Relaxed structures from a DFT study of Be on Ga's site next to C on O's site in Ga2O3 (C2/m); at a 6-fold site of Ga and a 4-fold site of O

They can include metastable forms, forms that only their symmetry keeps from distorting, and reference structures, such as a clean host or a free molecule. Many lattices were held, and may come from another functional. Learned potentials proposed many of the starting structures, and made any amorphous part.

A supercell with the defect (1 Be, 1 C, 31 Ga and 47 O atoms, charge +3), relaxed in r2SCAN:
80
Lattice="-7.5171 -1.5199 5.6388 -6.1283 7.5996 -0.0022 -4.7395 -7.5996 -5.6432" pbc="T T T"
O -8.858 -2.952 -5.312
Ga -6.945 -6.152 -4.566
Ga -7.042 -3.151 -4.47
O -10.903 -1.507 -4.517
O -5.052 -6.041 -4.298
Ga -4.113 -4.49 -3.963
Ga -10.204 -3.133 -3.897
Ga -10.174 0.096 -3.884
O -7.206 -7.69 -3.452
O -7.309 -1.497 -3.531
O -7.392 -4.641 -3.397
O -3.586 -1.513 -2.26
O -9.695 -3.046 -2.173
O -9.699 -0.002 -2.16
O -9.741 3.029 -2.221
O -9.673 -6.151 -2.133
Ga -12.937 -3.062 -1.752
Ga -6.857 -1.511 -1.692
Ga -6.855 -4.579 -1.625
Ga -12.994 -0.029 -1.642
Ga -6.789 1.564 -1.618
O -11.984 -4.577 -1.365
O -5.86 -3.039 -1.433
O -5.842 0.004 -1.388
O -5.751 3.097 -1.424
O -11.996 -1.55 -1.344
O -12.001 1.494 -1.337
Ga -3.907 -3.037 -1.11
Ga -3.915 -0.026 -1.09
Ga -10.072 -4.563 -1.023
Ga -10.083 -1.517 -1
Ga -10.072 1.528 -1.027
Ga -10.126 -7.528 -0.858
O -8.179 -1.508 -0.369
O -2.007 -0.013 -0.382
O -8.148 1.52 -0.353
O -8.124 4.56 -0.447
O -8.198 -4.58 -0.334
O -14.363 -0.079 -0.337
O -10.27 -3.035 0.347
O -16.383 -1.582 0.331
O -4.053 -1.553 0.296
O -10.188 3.065 0.323
O -10.257 -6.053 0.41
O -10.237 0.015 0.367
O -4.074 1.45 0.396
Ga -8.245 6.07 0.915
Ga -8.4 -3.017 1.027
Ga -8.341 -0.001 1.048
Ga -8.26 2.999 0.974
Ga -14.48 1.591 1.092
Ga -14.52 -1.378 1.18
O -12.656 -4.516 1.308
O -6.492 -3.06 1.313
O -6.332 2.935 1.307
O -12.615 -1.474 1.359
O -12.563 1.541 1.447
Ga -5.449 -1.592 1.488
O -6.411 -0.067 1.456
Ga -11.588 3.064 1.51
Ga -11.626 -3.008 1.627
Ga -11.545 0.015 1.691
Ga -5.387 1.429 1.741
O -8.311 4.565 2.049
O -8.733 -4.512 2.203
O -8.735 -1.512 2.189
O -8.685 1.527 2.194
O -14.886 0.092 2.267
O -10.742 3.414 3.232
O -10.732 5.671 3.219
O -11.072 0.037 3.469
C -10.234 4.544 3.588
Ga -8.206 -1.534 3.928
Ga -14.302 3.083 3.924
Ga -8.243 1.503 3.97
O -13.25 4.584 4.208
O -7.202 -0.021 4.252
Ga -11.476 1.431 4.764
O -9.608 1.585 5.285
Be -12.405 4.573 5.52

A supercell with the defect (1 Be, 1 C, 31 Ga and 47 O atoms, charge +3), relaxed in HSE06:
80
Lattice="-7.5171 -1.5199 5.6388 -6.1283 7.5996 -0.0022 -4.7395 -7.5996 -5.6432" pbc="T T T"
O -8.856 -2.95 -5.298
Ga -6.946 -6.16 -4.557
Ga -7.045 -3.153 -4.462
O -10.892 -1.507 -4.518
O -5.054 -6.044 -4.3
Ga -4.128 -4.492 -3.967
Ga -10.213 -3.134 -3.898
Ga -10.187 0.095 -3.882
O -7.181 -7.696 -3.452
O -7.287 -1.493 -3.529
O -7.373 -4.642 -3.394
O -3.614 -1.518 -2.273
O -9.727 -3.044 -2.174
O -9.732 0.001 -2.159
O -9.769 3.025 -2.228
O -9.701 -6.145 -2.128
Ga -12.929 -3.061 -1.781
Ga -6.854 -1.511 -1.689
Ga -6.856 -4.581 -1.62
Ga -12.996 -0.034 -1.639
Ga -6.782 1.565 -1.613
O -11.997 -4.572 -1.361
O -5.87 -3.041 -1.435
O -5.849 0.004 -1.385
O -5.748 3.096 -1.414
O -12.01 -1.555 -1.336
O -12.016 1.49 -1.331
Ga -3.906 -3.04 -1.125
Ga -3.917 -0.035 -1.103
Ga -10.08 -4.557 -1.023
Ga -10.091 -1.515 -0.998
Ga -10.081 1.528 -1.029
Ga -10.135 -7.511 -0.84
O -8.125 4.561 -0.468
O -8.185 -1.506 -0.377
O -2.01 -0.019 -0.392
O -8.147 1.522 -0.362
O -8.205 -4.582 -0.339
O -14.372 -0.085 -0.345
O -16.387 -1.574 0.347
O -4.053 -1.557 0.287
O -10.186 3.061 0.318
O -10.259 -6.048 0.426
O -10.269 -3.032 0.357
O -10.236 0.014 0.378
O -4.07 1.447 0.412
Ga -8.25 6.068 0.902
Ga -8.398 -3.013 1.032
Ga -8.253 2.994 0.967
Ga -8.338 -0.003 1.051
Ga -14.476 1.601 1.1
Ga -14.519 -1.369 1.188
O -12.659 -4.518 1.303
O -6.485 -3.06 1.295
O -6.322 2.932 1.305
O -12.613 -1.469 1.356
O -12.553 1.547 1.446
Ga -5.45 -1.596 1.472
O -6.4 -0.072 1.451
Ga -11.587 3.068 1.495
Ga -11.64 -3.007 1.616
Ga -11.552 0.018 1.69
Ga -5.395 1.426 1.746
O -8.28 4.564 2.025
O -8.7 -4.506 2.208
O -8.704 -1.511 2.195
O -8.657 1.524 2.193
O -14.859 0.1 2.27
O -10.733 3.421 3.205
O -10.722 5.661 3.189
O -11.096 0.028 3.468
C -10.224 4.542 3.554
Ga -8.194 -1.53 3.935
Ga -14.286 3.086 3.93
Ga -8.245 1.508 3.972
O -13.252 4.588 4.225
O -7.207 -0.013 4.261
Ga -11.479 1.412 4.776
O -9.618 1.589 5.275
Be -12.406 4.576 5.541

A supercell with the defect (1 Be, 1 C, 31 Ga and 47 O atoms, charge +3), relaxed in PBEsol:
80
Lattice="-7.5171 -1.5199 5.6388 -6.1283 7.5996 -0.0022 -4.7395 -7.5996 -5.6432" pbc="T T T"
O -8.858 -2.954 -5.312
Ga -6.944 -6.153 -4.562
Ga -7.045 -3.149 -4.464
O -10.893 -1.507 -4.524
O -5.051 -6.042 -4.3
Ga -4.119 -4.49 -3.963
Ga -10.212 -3.136 -3.889
Ga -10.174 0.097 -3.879
O -7.206 -7.691 -3.452
O -7.317 -1.496 -3.528
O -7.401 -4.641 -3.396
O -3.581 -1.514 -2.263
O -9.691 -3.045 -2.17
O -9.696 -0.001 -2.157
O -9.738 3.029 -2.223
O -9.667 -6.152 -2.129
Ga -12.942 -3.062 -1.744
Ga -6.857 -1.511 -1.689
Ga -6.857 -4.578 -1.625
Ga -12.994 -0.03 -1.642
Ga -6.788 1.564 -1.618
O -11.988 -4.577 -1.363
O -5.863 -3.039 -1.436
O -5.844 0.003 -1.386
O -5.751 3.096 -1.428
O -12.001 -1.55 -1.338
O -12.006 1.495 -1.336
Ga -3.906 -3.037 -1.116
Ga -3.914 -0.028 -1.096
Ga -10.076 -4.563 -1.024
Ga -10.088 -1.516 -0.999
Ga -10.076 1.53 -1.029
Ga -10.131 -7.524 -0.852
O -8.182 -1.507 -0.367
O -2.006 -0.016 -0.382
O -8.147 1.521 -0.353
O -8.123 4.559 -0.447
O -8.2 -4.58 -0.332
O -14.364 -0.079 -0.336
O -10.274 -3.035 0.348
O -16.382 -1.58 0.331
O -4.053 -1.556 0.291
O -10.187 3.066 0.319
O -10.26 -6.05 0.413
O -10.239 0.016 0.368
O -4.073 1.446 0.399
Ga -8.246 6.07 0.916
Ga -8.405 -3.017 1.033
Ga -8.256 2.999 0.976
Ga -8.341 -0.001 1.052
Ga -14.479 1.591 1.097
Ga -14.519 -1.378 1.185
O -12.659 -4.515 1.307
O -6.496 -3.06 1.309
O -6.326 2.931 1.302
O -12.614 -1.471 1.362
Ga -5.453 -1.594 1.48
O -6.41 -0.069 1.462
O -12.561 1.542 1.45
Ga -11.591 3.065 1.502
Ga -11.632 -3.007 1.628
Ga -11.546 0.017 1.694
Ga -5.387 1.426 1.747
O -8.291 4.566 2.049
O -8.74 -4.513 2.205
O -8.742 -1.511 2.191
O -8.69 1.527 2.193
O -14.894 0.092 2.268
O -10.727 3.409 3.22
O -10.718 5.676 3.206
O -11.067 0.036 3.471
C -10.224 4.544 3.57
Ga -8.202 -1.535 3.928
Ga -14.298 3.086 3.924
Ga -8.246 1.504 3.969
O -13.243 4.585 4.198
O -7.206 -0.018 4.252
Ga -11.481 1.426 4.771
O -9.61 1.584 5.286
Be -12.406 4.572 5.528

A supercell with the defect (1 Be, 1 C, 31 Ga and 47 O atoms, charge +3), relaxed in RPBE:
80
Lattice="-7.5171 -1.5199 5.6388 -6.1283 7.5996 -0.0022 -4.7395 -7.5996 -5.6432" pbc="T T T"
O -8.864 -2.939 -5.334
Ga -6.952 -6.145 -4.562
Ga -7.051 -3.141 -4.47
O -10.905 -1.503 -4.52
O -5.054 -6.041 -4.289
Ga -4.109 -4.484 -3.963
Ga -10.2 -3.133 -3.888
Ga -10.154 0.103 -3.883
O -7.354 -1.498 -3.524
O -7.268 -7.683 -3.444
O -7.442 -4.634 -3.397
O -3.533 -1.509 -2.258
O -9.629 -3.047 -2.179
O -9.637 -0.004 -2.168
O -9.691 3.035 -2.227
O -9.611 -6.166 -2.142
Ga -12.954 -3.064 -1.696
Ga -6.859 -1.509 -1.691
Ga -6.856 -4.575 -1.633
Ga -12.993 -0.023 -1.646
Ga -6.793 1.564 -1.623
O -5.748 3.099 -1.45
O -11.971 -4.582 -1.375
O -5.85 -3.037 -1.448
O -11.986 -1.546 -1.355
O -5.834 0.006 -1.398
O -11.989 1.498 -1.355
Ga -3.898 -3.034 -1.108
Ga -3.904 -0.015 -1.096
Ga -10.057 -4.573 -1.036
Ga -10.072 -1.518 -1.01
Ga -10.06 1.531 -1.038
Ga -10.114 -7.552 -0.882
O -8.165 -1.508 -0.352
O -1.997 -0.01 -0.369
O -8.113 4.558 -0.423
O -8.183 -4.583 -0.323
O -14.349 -0.085 -0.328
O -8.137 1.521 -0.34
O -10.278 -3.04 0.334
O -16.381 -1.601 0.307
O -4.062 -1.552 0.303
O -10.197 3.07 0.326
O -10.265 -6.063 0.393
O -10.245 0.016 0.351
O -4.083 1.457 0.375
Ga -8.251 6.072 0.942
Ga -8.413 -3.021 1.04
Ga -8.266 3.006 0.998
Ga -8.348 0.001 1.06
Ga -14.492 1.579 1.1
Ga -14.523 -1.391 1.181
O -12.66 -4.506 1.301
O -6.501 -3.063 1.338
O -6.331 2.934 1.31
O -12.615 -1.481 1.358
Ga -5.452 -1.593 1.505
O -6.419 -0.066 1.483
O -12.571 1.533 1.456
Ga -11.593 3.057 1.522
Ga -11.614 -3.008 1.639
Ga -11.538 0.011 1.691
Ga -5.373 1.428 1.74
O -8.335 4.568 2.087
O -8.793 -4.52 2.211
O -8.794 -1.511 2.197
O -8.744 1.53 2.203
O -14.941 0.077 2.27
O -10.739 3.402 3.268
O -10.73 5.681 3.261
O -11.017 0.049 3.458
C -10.238 4.542 3.629
Ga -8.21 -1.541 3.924
Ga -14.31 3.088 3.922
Ga -8.243 1.498 3.967
O -7.197 -0.026 4.237
O -13.23 4.582 4.18
Ga -11.467 1.455 4.739
O -9.596 1.592 5.293
Be -12.412 4.57 5.517
